Relaxed structures from a DFT study of CoCp(CO)2 adsorbed on chlorinated monoclinic HfO2(-111), with 2.3 terminal Cl and 6.9 bridging Cl per nm²

They can include metastable forms and reference structures, such as a clean host or a free molecule. Learned potentials proposed many of the starting structures, and made any amorphous part.

A slab (C7Cl24CoH5Hf36O62), relaxed in r2SCAN+rVV10 with the first 42 atoms held:
135
Lattice="11.8704 0 0 -4.9449 11.0328 0 0 0 32" pbc="T T F"
Cl 4.511 2.11 5
Cl -1.092 5.788 5.001
Cl 5.171 9.465 5
Cl -0.351 2.509 5.469
Cl 5.913 6.187 5.468
Cl 0.31 9.863 5.469
Cl 7.944 3.608 5.684
Cl 2.34 7.286 5.684
Cl -3.265 10.963 5.684
Cl 7.888 0.628 5.99
Cl 2.283 4.305 5.99
Cl -3.322 7.982 5.99
O 10.39 0.469 7.192
Hf 9.594 2.335 7.177
O 4.785 4.146 7.191
Hf 3.989 6.012 7.177
O -0.821 7.824 7.192
Hf -1.616 9.69 7.177
Hf 3.752 2.41 7.281
Hf -1.853 6.087 7.281
Hf 4.412 9.765 7.281
O 4.139 0.48 7.472
O -1.466 4.158 7.473
O 4.799 7.835 7.473
Hf 6.124 0.074 7.667
Hf 0.519 3.752 7.667
Hf 6.784 7.429 7.666
O 1.78 2.051 7.759
O 8.045 5.729 7.76
O 2.44 9.406 7.759
Hf 0.452 0.42 7.875
Hf 6.717 4.098 7.874
Hf 1.112 7.775 7.874
O 5.896 2.092 8.122
O 0.29 5.77 8.122
O 6.556 9.447 8.122
O -0.585 2.196 8.509
O 5.681 5.873 8.509
O 0.076 9.551 8.509
O 8.383 2.891 8.671
O 2.777 6.569 8.671
O -2.828 10.246 8.671
O 3.76 2.921 9.389
O -1.845 6.599 9.389
O 4.419 10.276 9.388
O 6.624 0.19 9.748
O 1.019 3.868 9.747
O 7.283 7.546 9.747
O 0.23 0.289 9.986
O 6.494 3.966 9.985
O 0.889 7.644 9.986
Hf 5.439 2.032 10.283
Hf -0.167 5.71 10.284
Hf 6.098 9.387 10.283
O 4.192 0.409 10.452
O -1.413 4.087 10.452
O 4.851 7.764 10.451
Hf -0.273 2.315 10.623
Hf 5.991 5.993 10.622
Hf 0.387 9.67 10.623
Hf 8.528 3.476 10.666
Hf 2.921 7.154 10.668
Hf -2.683 10.832 10.668
O 9.672 1.691 10.827
O 4.066 5.368 10.829
O -1.538 9.047 10.828
Hf 8.429 0.061 10.981
Hf 2.822 3.739 10.982
Hf -2.782 7.419 10.981
O 1.756 1.819 11.297
O 8.021 5.497 11.291
O 2.414 9.174 11.297
O 7.238 1.908 11.517
O 1.632 5.585 11.518
O -3.972 9.264 11.517
O 4.497 2.843 11.885
O -1.109 6.523 11.885
O 5.157 10.199 11.883
O -0.119 2.908 12.642
O 6.14 6.581 12.64
O 0.535 10.256 12.644
O 8.844 3.585 12.749
O 3.238 7.26 12.752
O -2.364 10.94 12.752
O 7.973 0 13.142
O 2.373 3.678 13.148
O -3.236 7.356 13.144
Hf 1.548 1.676 13.415
Hf 7.815 5.354 13.404
Hf 2.204 9.032 13.414
O 0.208 0.06 13.505
O 6.475 3.733 13.507
O 0.867 7.41 13.508
Hf 7.734 2.019 13.573
Hf 2.128 5.699 13.575
Hf -3.481 9.378 13.575
O 9.72 1.624 13.798
O 4.114 5.298 13.815
O -1.496 8.975 13.813
Hf 4.503 3.367 13.985
Hf -1.106 7.045 13.989
Hf 5.159 10.723 13.989
O 3.464 1.629 14.118
Hf -1.352 3.442 14.134
O -2.14 5.305 14.11
Hf 4.912 7.123 14.138
O 4.122 8.983 14.109
Hf -0.694 10.796 14.142
Cl 5.986 1.468 15.267
Cl 0.378 5.147 15.271
Cl 6.636 8.831 15.265
Cl 0.307 2.163 15.608
Cl 6.593 5.851 15.59
Cl 0.97 9.519 15.609
Cl 8.594 3.263 15.813
Cl 2.983 6.934 15.807
Cl -2.622 10.614 15.808
Cl 9.335 0.004 16.259
Cl 3.788 3.663 16.295
Cl -1.853 7.335 16.29
H 5.275 5.296 18.073
H 7.772 6.331 18.237
O 6.999 10.301 18.301
O 2.977 8.948 18.563
C 6.423 9.356 18.62
C 4.039 8.555 18.767
C 5.695 5.859 18.892
C 6.994 6.392 18.982
Co 5.6 7.94 19.133
C 4.996 6.229 20.091
C 7.106 7.075 20.247
H 3.966 5.991 20.308
H 7.982 7.604 20.591
C 5.884 6.943 20.946
H 5.653 7.344 21.919

A slab (C7Cl24CoH5Hf36O62), relaxed in r2SCAN+rVV10 with the first 42 atoms held:
135
Lattice="11.8704 0 0 -4.9449 11.0328 0 0 0 32" pbc="T T F"
Cl 4.511 2.11 5
Cl -1.092 5.788 5.001
Cl 5.171 9.465 5
Cl -0.351 2.509 5.469
Cl 5.913 6.187 5.468
Cl 0.31 9.863 5.469
Cl 7.944 3.608 5.684
Cl 2.34 7.286 5.684
Cl -3.265 10.963 5.684
Cl 7.888 0.628 5.99
Cl 2.283 4.305 5.99
Cl -3.322 7.982 5.99
O 10.39 0.469 7.192
Hf 9.594 2.335 7.177
O 4.785 4.146 7.191
Hf 3.989 6.012 7.177
O -0.821 7.824 7.192
Hf -1.616 9.69 7.177
Hf 3.752 2.41 7.281
Hf -1.853 6.087 7.281
Hf 4.412 9.765 7.281
O 4.139 0.48 7.472
O -1.466 4.158 7.473
O 4.799 7.835 7.473
Hf 6.124 0.074 7.667
Hf 0.519 3.752 7.667
Hf 6.784 7.429 7.666
O 1.78 2.051 7.759
O 8.045 5.729 7.76
O 2.44 9.406 7.759
Hf 0.452 0.42 7.875
Hf 6.717 4.098 7.874
Hf 1.112 7.775 7.874
O 5.896 2.092 8.122
O 0.29 5.77 8.122
O 6.556 9.447 8.122
O -0.585 2.196 8.509
O 5.681 5.873 8.509
O 0.076 9.551 8.509
O 8.383 2.891 8.671
O 2.777 6.569 8.671
O -2.828 10.246 8.671
O 3.76 2.921 9.387
O -1.846 6.598 9.389
O 4.42 10.277 9.389
O 6.623 0.191 9.747
O 1.019 3.868 9.747
O 7.284 7.545 9.747
O 0.229 0.289 9.986
O 6.495 3.967 9.985
O 0.889 7.643 9.986
Hf 5.438 2.033 10.283
Hf -0.166 5.71 10.283
Hf 6.098 9.387 10.284
O 4.191 0.409 10.45
O -1.413 4.087 10.452
O 4.852 7.764 10.452
Hf -0.273 2.315 10.623
Hf 5.993 5.992 10.623
Hf 0.386 9.67 10.622
Hf 8.527 3.477 10.668
Hf 2.922 7.153 10.666
Hf -2.683 10.832 10.668
O 9.672 1.692 10.828
O 4.067 5.369 10.826
O -1.539 9.046 10.829
Hf 8.428 0.064 10.98
Hf 2.824 3.739 10.981
Hf -2.783 7.417 10.982
O 1.754 1.819 11.296
O 8.021 5.497 11.297
O 2.415 9.175 11.291
O 7.238 1.909 11.517
O 1.633 5.585 11.517
O -3.973 9.262 11.518
O 4.496 2.844 11.882
O -1.108 6.521 11.885
O 5.157 10.2 11.884
O -0.125 2.901 12.644
O 6.147 6.586 12.641
O 0.535 10.258 12.64
O 3.239 7.263 12.749
O 8.846 3.585 12.752
O -2.367 10.938 12.751
O 7.974 0.001 13.143
O 2.369 3.678 13.142
O -3.232 7.356 13.148
Hf 1.544 1.677 13.414
Hf 7.814 5.354 13.415
Hf 2.21 9.032 13.403
O 0.206 0.055 13.508
O 6.474 3.738 13.505
O 0.87 7.411 13.506
Hf 7.73 2.023 13.574
Hf 2.129 5.697 13.573
Hf -3.477 9.376 13.574
O 9.715 1.62 13.812
O 4.115 5.301 13.798
O -1.491 8.976 13.815
Hf 4.499 3.368 13.989
Hf -1.102 7.045 13.985
Hf 5.159 10.723 13.988
O 3.462 1.628 14.109
Hf -1.354 3.441 14.142
O -2.141 5.307 14.119
Hf 4.914 7.119 14.134
O 4.126 8.982 14.109
Hf -0.693 10.801 14.137
Cl 5.976 1.475 15.265
Cl 0.381 5.145 15.267
Cl 6.643 8.824 15.271
Cl 0.31 2.164 15.609
Cl 6.573 5.84 15.608
Cl 0.989 9.528 15.589
Cl 8.589 3.259 15.807
Cl 2.989 6.94 15.813
Cl -2.622 10.611 15.807
Cl 3.73 3.681 16.259
Cl -1.814 7.341 16.296
Cl 4.413 11.012 16.289
H -0.316 8.979 18.08
H 2.181 10.016 18.224
O 6.345 2.962 18.302
O 2.329 1.587 18.563
C 5.773 2.014 18.619
C 3.393 1.2 18.765
C 0.109 9.544 18.895
C 1.408 10.078 18.974
Co 4.958 0.593 19.13
C -0.582 9.917 20.098
C 1.528 10.767 20.235
H -1.61 9.678 20.322
H 7.35 0.265 20.572
C 0.31 10.634 20.944
H 5.03 0.005 21.918

A slab (C7Cl24CoH5Hf36O62), relaxed in r2SCAN+rVV10 with the first 42 atoms held:
135
Lattice="11.8704 0 0 -4.9449 11.0328 0 0 0 32" pbc="T T F"
Cl 4.511 2.11 5
Cl -1.092 5.788 5.001
Cl 5.171 9.465 5
Cl -0.351 2.509 5.469
Cl 5.913 6.187 5.468
Cl 0.31 9.863 5.469
Cl 7.944 3.608 5.684
Cl 2.34 7.286 5.684
Cl -3.265 10.963 5.684
Cl 7.888 0.628 5.99
Cl 2.283 4.305 5.99
Cl -3.322 7.982 5.99
O 10.39 0.469 7.192
Hf 9.594 2.335 7.177
O 4.785 4.146 7.191
Hf 3.989 6.012 7.177
O -0.821 7.824 7.192
Hf -1.616 9.69 7.177
Hf 3.752 2.41 7.281
Hf -1.853 6.087 7.281
Hf 4.412 9.765 7.281
O 4.139 0.48 7.472
O -1.466 4.158 7.473
O 4.799 7.835 7.473
Hf 6.124 0.074 7.667
Hf 0.519 3.752 7.667
Hf 6.784 7.429 7.666
O 1.78 2.051 7.759
O 8.045 5.729 7.76
O 2.44 9.406 7.759
Hf 0.452 0.42 7.875
Hf 6.717 4.098 7.874
Hf 1.112 7.775 7.874
O 5.896 2.092 8.122
O 0.29 5.77 8.122
O 6.556 9.447 8.122
O -0.585 2.196 8.509
O 5.681 5.873 8.509
O 0.076 9.551 8.509
O 8.383 2.891 8.671
O 2.777 6.569 8.671
O -2.828 10.246 8.671
O 3.759 2.922 9.388
O -1.845 6.598 9.389
O 4.42 10.277 9.388
O 6.624 0.19 9.747
O 1.019 3.868 9.748
O 7.284 7.545 9.747
O 0.229 0.289 9.985
O 6.495 3.967 9.985
O 0.89 7.644 9.986
Hf 5.438 2.033 10.283
Hf -0.166 5.71 10.285
Hf 6.099 9.387 10.282
O 4.192 0.409 10.449
O -1.413 4.087 10.451
O 4.851 7.765 10.451
Hf -0.273 2.315 10.623
Hf 5.992 5.993 10.622
Hf 0.387 9.671 10.623
Hf 8.528 3.477 10.667
Hf 2.922 7.154 10.668
Hf -2.682 10.834 10.666
O 9.672 1.691 10.83
O 4.067 5.369 10.827
O -1.538 9.046 10.828
Hf 8.427 0.062 10.98
Hf 2.824 3.739 10.983
Hf -2.781 7.417 10.98
O 1.754 1.82 11.296
O 8.021 5.497 11.295
O 2.414 9.175 11.296
O 7.238 1.909 11.517
O 1.633 5.585 11.519
O -3.971 9.264 11.512
O 4.496 2.842 11.883
O -1.108 6.52 11.886
O 5.156 10.197 11.883
O -0.125 2.904 12.643
O 6.145 6.586 12.64
O 0.537 10.261 12.643
O -2.362 10.942 12.748
O 8.847 3.587 12.752
O 3.236 7.264 12.752
O 7.977 0.002 13.144
O 2.368 3.677 13.146
O -3.233 7.356 13.145
Hf 1.547 1.677 13.413
Hf 7.814 5.356 13.411
Hf 2.205 9.033 13.414
O 0.206 0.057 13.5
O 6.475 3.739 13.505
O 0.868 7.412 13.511
Hf 7.73 2.024 13.571
Hf 2.126 5.697 13.576
Hf -3.474 9.378 13.567
O 9.714 1.623 13.816
O 4.112 5.3 13.796
O -1.488 8.976 13.805
Hf 4.501 3.368 13.99
Hf -1.104 7.046 13.992
Hf 5.16 10.725 13.982
O 3.463 1.628 14.12
Hf -1.352 3.444 14.14
O -2.143 5.308 14.12
Hf 4.909 7.12 14.132
O 4.123 8.985 14.114
Hf -0.691 10.8 14.142
Cl 5.987 1.473 15.264
Cl 0.378 5.146 15.274
Cl 6.643 8.819 15.26
Cl 0.312 2.165 15.606
Cl 6.576 5.845 15.605
Cl 0.974 9.527 15.61
Cl 8.592 3.26 15.816
Cl 2.987 6.937 15.809
Cl -2.643 10.61 15.783
Cl 3.78 3.689 16.273
Cl -1.835 7.352 16.293
Cl 4.442 11.016 16.291
H 6.786 10.459 17.763
O 4.437 0.911 18.136
C 3.368 0.993 18.559
O 1.321 3.808 18.587
C -4.653 10.645 18.733
C 1.523 2.699 18.817
H -2.884 9.292 18.811
Co 1.764 1.034 19.161
C -3.503 10.035 19.292
H 10.859 1.231 19.536
C -0.17 0.569 19.677
C -3.294 10.572 20.614
C 0.654 0.499 20.854
H -2.492 10.3 21.281
H 0.545 1.104 21.739

A slab (C7Cl24CoH5Hf36O62), relaxed in r2SCAN+rVV10 with the first 42 atoms held:
135
Lattice="11.8704 0 0 -4.9449 11.0328 0 0 0 32" pbc="T T F"
Cl 4.511 2.11 5
Cl -1.092 5.788 5.001
Cl 5.171 9.465 5
Cl -0.351 2.509 5.469
Cl 5.913 6.187 5.468
Cl 0.31 9.863 5.469
Cl 7.944 3.608 5.684
Cl 2.34 7.286 5.684
Cl -3.265 10.963 5.684
Cl 7.888 0.628 5.99
Cl 2.283 4.305 5.99
Cl -3.322 7.982 5.99
O 10.39 0.469 7.192
Hf 9.594 2.335 7.177
O 4.785 4.146 7.191
Hf 3.989 6.012 7.177
O -0.821 7.824 7.192
Hf -1.616 9.69 7.177
Hf 3.752 2.41 7.281
Hf -1.853 6.087 7.281
Hf 4.412 9.765 7.281
O 4.139 0.48 7.472
O -1.466 4.158 7.473
O 4.799 7.835 7.473
Hf 6.124 0.074 7.667
Hf 0.519 3.752 7.667
Hf 6.784 7.429 7.666
O 1.78 2.051 7.759
O 8.045 5.729 7.76
O 2.44 9.406 7.759
Hf 0.452 0.42 7.875
Hf 6.717 4.098 7.874
Hf 1.112 7.775 7.874
O 5.896 2.092 8.122
O 0.29 5.77 8.122
O 6.556 9.447 8.122
O -0.585 2.196 8.509
O 5.681 5.873 8.509
O 0.076 9.551 8.509
O 8.383 2.891 8.671
O 2.777 6.569 8.671
O -2.828 10.246 8.671
O 3.76 2.921 9.389
O -1.846 6.599 9.388
O 4.419 10.277 9.388
O 6.624 0.191 9.748
O 1.018 3.867 9.747
O 7.284 7.545 9.747
O 0.23 0.29 9.986
O 6.495 3.966 9.986
O 0.889 7.645 9.985
Hf 5.439 2.032 10.284
Hf -0.167 5.71 10.282
Hf 6.098 9.388 10.283
O 4.852 7.764 10.449
O 4.192 0.409 10.451
O -1.414 4.087 10.451
Hf -0.273 2.316 10.622
Hf 5.992 5.993 10.623
Hf 0.387 9.67 10.624
Hf 8.527 3.476 10.668
Hf 2.922 7.156 10.666
Hf -2.682 10.833 10.667
O 9.672 1.692 10.828
O 4.067 5.369 10.828
O -1.539 9.046 10.83
Hf 8.429 0.062 10.983
Hf 2.824 3.74 10.98
Hf -2.784 7.418 10.979
O 1.755 1.82 11.295
O 8.019 5.498 11.296
O 2.414 9.176 11.296
O 7.238 1.908 11.519
O 1.634 5.586 11.512
O -3.972 9.265 11.516
O 4.497 2.843 11.886
O -1.11 6.52 11.882
O 5.156 10.198 11.883
O -0.121 2.909 12.641
O 6.141 6.583 12.643
O 0.536 10.26 12.644
O 3.242 7.263 12.746
O 8.841 3.586 12.752
O -2.363 10.943 12.751
O 7.974 -0.001 13.147
O 2.371 3.679 13.145
O -3.234 7.357 13.143
Hf 1.548 1.679 13.411
Hf 7.81 5.356 13.414
Hf 2.207 9.031 13.414
O 0.209 0.063 13.505
O 6.473 3.734 13.51
O 0.864 7.413 13.497
Hf 7.731 2.02 13.576
Hf 2.129 5.701 13.567
Hf -3.48 9.38 13.57
O 9.717 1.623 13.8
O 4.115 5.299 13.807
O -1.496 8.979 13.815
Hf 4.501 3.369 13.99
Hf -1.107 7.048 13.98
Hf 5.162 10.724 13.991
O 3.462 1.631 14.121
Hf -1.356 3.443 14.133
O -2.142 5.308 14.112
Hf 4.914 7.122 14.141
O 4.124 8.984 14.116
Hf -0.692 10.8 14.14
Cl 5.984 1.469 15.274
Cl 0.376 5.148 15.265
Cl 6.647 8.827 15.261
Cl 0.312 2.17 15.605
Cl 6.578 5.849 15.609
Cl 0.969 9.52 15.607
Cl 8.592 3.26 15.81
Cl 2.955 6.941 15.775
Cl -2.619 10.617 15.815
Cl 9.385 0.003 16.277
Cl 3.77 3.675 16.293
Cl -1.841 7.339 16.285
H 0.304 6.915 17.955
O 5.175 8.186 18.101
H 2.544 5.486 18.451
C 4.115 8.228 18.554
O 2.002 10.983 18.639
C 0.905 6.939 18.851
C 2.235 9.877 18.858
C 2.071 6.194 19.117
Co 2.525 8.219 19.193
C 0.684 7.79 19.98
H -0.115 8.509 20.073
C 2.549 6.551 20.431
H 3.435 6.152 20.901
C 1.679 7.516 20.973
H 1.765 7.995 21.935
